Relaxed structures: Pm-3m Ca3BiN(100) on I4/mmm Sr4As2O(001)

2 cells of Ca3BiN(100) on 2 of Sr4As2O(001), with [001] along [010]; the film is strained by −0.8% and −0.8% in the plane and +0.6% along its normal. The learned potential PET-MAD placed the film on the substrate, for up to three pairs of terminations. DFT then relaxed up to 6 Å on each side of the interface, with the rest of the substrate held and the rest of the film rigid, and the same atoms of each slab alone.

The interface (12 As, 10 Bi, 30 Ca, 10 N, 6 O and 24 Sr atoms), relaxed in r2SCAN+rVV10:
92
Lattice="4.8388 0 0 0 9.6777 0 0 0 64" pbc="T T F"
Sr 0.001 0.007 7.724
Sr 0.001 4.846 7.724
As 2.416 2.415 8.258
As 2.416 7.254 8.258
O 0 4.838 10.328
O 0 9.676 10.328
Sr 2.418 0 10.454
Sr 4.836 2.42 10.457
Sr 2.418 4.838 10.454
Sr 4.836 7.259 10.457
As 2.419 2.419 12.713
As 2.419 7.258 12.713
Sr 0 0 13.323
Sr 0 4.839 13.323
Sr 2.419 2.419 15.825
Sr 2.419 7.258 15.825
As 0 0 16.435
As 0 4.839 16.435
Sr 2.419 0 18.65
Sr 0 2.419 18.65
O 2.419 2.419 18.65
Sr 2.419 4.839 18.65
Sr 0 7.258 18.65
O 2.419 7.258 18.65
As 0 0 20.864
As 0 4.839 20.864
Sr 2.419 2.419 21.474
Sr 2.419 7.258 21.474
Sr 0 0 23.976
Sr 0 4.839 23.976
As 2.419 2.419 24.586
As 2.419 7.258 24.586
O 0 4.844 26.628
Sr 0 2.425 26.678
Sr 2.419 4.88 26.758
Sr 2.419 9.648 26.864
O 0 0.022 27.018
Sr 0 7.259 26.977
As 2.418 2.431 28.969
As 2.42 7.254 29.199
Sr 4.837 4.549 29.455
Sr 0.001 0.289 29.595
N 4.833 4.639 31.818
Ca 2.415 3.994 31.865
Ca 4.83 6.804 31.888
Ca 4.833 4.372 34.235
Bi 2.412 7.048 34.177
Bi 2.413 2.068 34.388
Ca 4.832 9.535 34.427
Ca 2.413 4.574 36.689
N 4.832 4.572 36.714
Ca 4.832 6.961 36.657
N 4.832 9.403 36.716
Ca 4.832 2.169 36.788
Ca 2.413 9.395 36.76
Bi 2.413 2.15 39.168
Ca 4.832 4.569 39.168
Bi 2.413 6.989 39.168
Ca 4.832 9.408 39.168
Ca 4.832 2.15 41.62
Ca 2.413 4.569 41.62
N 4.832 4.569 41.62
Ca 4.832 6.989 41.62
Ca 2.413 9.408 41.62
N 4.832 9.408 41.62
Bi 2.413 2.15 44.073
Ca 4.832 4.569 44.073
Bi 2.413 6.989 44.073
Ca 4.832 9.408 44.073
Ca 4.832 2.15 46.525
Ca 2.413 4.569 46.525
N 4.832 4.569 46.525
Ca 4.832 6.989 46.525
Ca 2.413 9.408 46.525
N 4.832 9.408 46.525
Bi 2.413 2.15 48.978
Ca 4.832 4.569 48.978
Bi 2.413 6.989 48.978
Ca 4.832 9.408 48.978
Ca 4.833 7.006 51.343
Ca 2.414 4.562 51.403
N 4.832 4.555 51.441
Ca 2.414 9.406 51.444
N 4.832 9.419 51.384
Ca 4.834 2.125 51.491
Bi 2.41 6.926 53.714
Ca 4.831 4.734 53.755
Ca 4.832 9.139 53.902
Bi 2.411 2.213 54.015
Ca 4.834 1.858 56.206
N 4.83 9.436 56.214
Ca 2.411 8.875 56.28

The strained slab of Pm-3m Ca3BiN(100) alone (10 Bi, 30 Ca and 10 N atoms), relaxed in r2SCAN+rVV10:
50
Lattice="4.8388 0 0 0 9.6777 0 0 0 38.4" pbc="T T F"
Ca 2.413 4.136 7
N 4.83 4.691 7.062
Ca 4.832 6.794 7.117
Bi 2.412 7.117 9.269
Ca 4.832 4.365 9.376
Bi 2.412 2.147 9.545
Ca 4.832 9.635 9.528
Ca 2.413 4.625 11.829
Ca 4.832 7.025 11.776
N 4.832 9.459 11.834
Ca 4.832 2.229 11.928
N 4.832 4.641 11.865
Ca 2.413 9.47 11.877
Bi 2.413 2.215 14.296
Ca 4.832 4.635 14.296
Bi 2.413 7.054 14.296
Ca 4.832 9.474 14.296
Ca 4.832 2.215 16.749
Ca 2.413 4.635 16.749
N 4.832 4.635 16.749
Ca 4.832 7.054 16.749
Ca 2.413 9.474 16.749
N 4.832 9.474 16.749
Bi 2.413 2.215 19.201
Ca 4.832 4.635 19.201
Bi 2.413 7.054 19.201
Ca 4.832 9.474 19.201
Ca 4.832 2.215 21.654
Ca 2.413 4.635 21.654
N 4.832 4.635 21.654
Ca 4.832 7.054 21.654
Ca 2.413 9.474 21.654
N 4.832 9.474 21.654
Bi 2.413 2.215 24.107
Ca 4.832 4.635 24.107
Bi 2.413 7.054 24.107
Ca 4.832 9.474 24.107
Ca 2.414 4.628 26.532
Ca 4.833 7.072 26.472
N 4.832 9.485 26.513
Ca 4.834 2.191 26.619
N 4.832 4.621 26.57
Ca 2.414 9.472 26.573
Bi 2.41 6.991 28.843
Ca 4.831 4.8 28.884
Ca 4.832 9.205 29.03
Bi 2.411 2.279 29.144
Ca 4.834 1.923 31.335
N 4.83 9.501 31.343
Ca 2.411 8.941 31.409

The interface (12 As, 10 Bi, 30 Ca, 10 N, 6 O and 24 Sr atoms), relaxed in r2SCAN+rVV10:
92
Lattice="4.8388 0 0 0 9.6777 0 0 0 64" pbc="T T F"
Sr 0.001 0.007 7.407
Sr 0.001 4.846 7.407
As 2.416 2.415 7.94
As 2.416 7.254 7.94
O 0 4.838 10.011
O 0 9.676 10.011
Sr 2.418 0 10.137
Sr 4.836 2.42 10.139
Sr 2.418 4.838 10.137
Sr 4.836 7.259 10.139
As 2.419 2.419 12.396
As 2.419 7.258 12.396
Sr 0 0 13.005
Sr 0 4.839 13.005
Sr 2.419 2.419 15.507
Sr 2.419 7.258 15.507
As 0 0 16.117
As 0 4.839 16.117
Sr 2.419 0 18.332
Sr 0 2.419 18.332
O 2.419 2.419 18.332
Sr 2.419 4.839 18.332
Sr 0 7.258 18.332
O 2.419 7.258 18.332
As 0 0 20.547
As 0 4.839 20.547
Sr 2.419 2.419 21.156
Sr 2.419 7.258 21.156
Sr 0 0 23.658
Sr 0 4.839 23.658
As 2.419 2.419 24.268
As 2.419 7.258 24.268
Sr 4.837 2.416 26.41
Sr 2.417 4.842 26.465
Sr 2.418 9.669 26.511
O 4.837 9.675 26.489
O 4.836 4.839 26.577
Sr 4.836 7.264 26.588
As 2.417 2.455 28.619
As 2.413 7.146 28.832
Sr 4.835 4.715 29.166
Sr 0.001 0.25 29.281
Ca 2.392 7.462 31.931
Bi 4.808 9.425 32.399
N 2.388 6.943 34.384
Ca 2.388 9.655 34.442
Ca 4.806 2.174 34.474
Ca 4.808 7.202 34.603
N 2.387 2.326 34.767
Ca 2.387 4.627 34.76
Bi 4.806 4.689 37.009
Ca 2.387 7.127 37.044
Ca 2.386 2.197 37.057
Bi 4.806 9.488 37.059
N 2.387 2.242 39.482
Ca 4.806 2.242 39.482
Ca 2.387 4.662 39.482
N 2.387 7.081 39.482
Ca 4.806 7.081 39.482
Ca 2.387 9.501 39.482
Ca 2.387 2.242 41.935
Bi 4.806 4.662 41.935
Ca 2.387 7.081 41.935
Bi 4.806 9.501 41.935
N 2.387 2.242 44.387
Ca 4.806 2.242 44.387
Ca 2.387 4.662 44.387
N 2.387 7.081 44.387
Ca 4.806 7.081 44.387
Ca 2.387 9.501 44.387
Ca 2.387 2.242 46.84
Bi 4.806 4.662 46.84
Ca 2.387 7.081 46.84
Bi 4.806 9.501 46.84
N 2.387 2.242 49.292
Ca 4.806 2.242 49.292
Ca 2.387 4.662 49.292
N 2.387 7.081 49.292
Ca 4.806 7.081 49.292
Ca 2.387 9.501 49.292
Ca 2.386 2.302 51.734
Bi 4.803 4.661 51.699
Ca 2.385 7.002 51.748
Bi 4.803 9.513 51.724
Ca 2.388 9.442 53.923
Ca 4.805 2.37 54.118
N 2.382 7.145 54.071
N 2.385 2.08 54.278
Ca 2.386 4.815 54.406
Ca 4.805 6.978 54.467
Ca 2.381 2.445 56.563
Bi 4.8 4.417 56.601

The strained slab of Pm-3m Ca3BiN(100) alone (10 Bi, 30 Ca and 10 N atoms), relaxed in r2SCAN+rVV10:
50
Lattice="4.8388 0 0 0 9.6777 0 0 0 38.4" pbc="T T F"
Ca 2.381 7.34 6.993
Bi 4.8 9.312 6.982
Ca 4.8 2.141 9.184
Ca 2.38 9.675 9.174
N 2.381 6.945 9.268
N 2.381 2.326 9.534
Ca 4.8 7.231 9.468
Ca 2.381 4.624 9.649
Bi 4.801 4.692 11.841
Ca 2.382 2.179 11.852
Ca 2.381 7.157 11.871
Bi 4.801 9.511 11.861
N 2.382 2.259 14.295
Ca 4.802 2.259 14.295
Ca 2.382 4.678 14.295
N 2.382 7.098 14.295
Ca 4.802 7.098 14.295
Ca 2.382 9.517 14.295
Ca 2.382 2.259 16.747
Bi 4.802 4.678 16.747
Ca 2.382 7.098 16.747
Bi 4.802 9.517 16.747
N 2.382 2.259 19.2
Ca 4.802 2.259 19.2
Ca 2.382 4.678 19.2
N 2.382 7.098 19.2
Ca 4.802 7.098 19.2
Ca 2.382 9.517 19.2
Ca 2.382 2.259 21.652
Bi 4.802 4.678 21.652
Ca 2.382 7.098 21.652
Bi 4.802 9.517 21.652
N 2.382 2.259 24.105
Ca 4.802 2.259 24.105
Ca 2.382 4.678 24.105
N 2.382 7.098 24.105
Ca 4.802 7.098 24.105
Ca 2.382 9.517 24.105
Ca 2.381 2.318 26.546
Bi 4.798 4.678 26.512
Bi 4.798 9.53 26.537
Ca 2.38 7.018 26.561
Ca 2.383 9.459 28.735
Ca 4.8 2.386 28.93
N 2.378 7.161 28.883
N 2.38 2.097 29.09
Ca 2.381 4.831 29.218
Ca 4.8 6.995 29.28
Ca 2.377 2.462 31.375
Bi 4.796 4.434 31.413
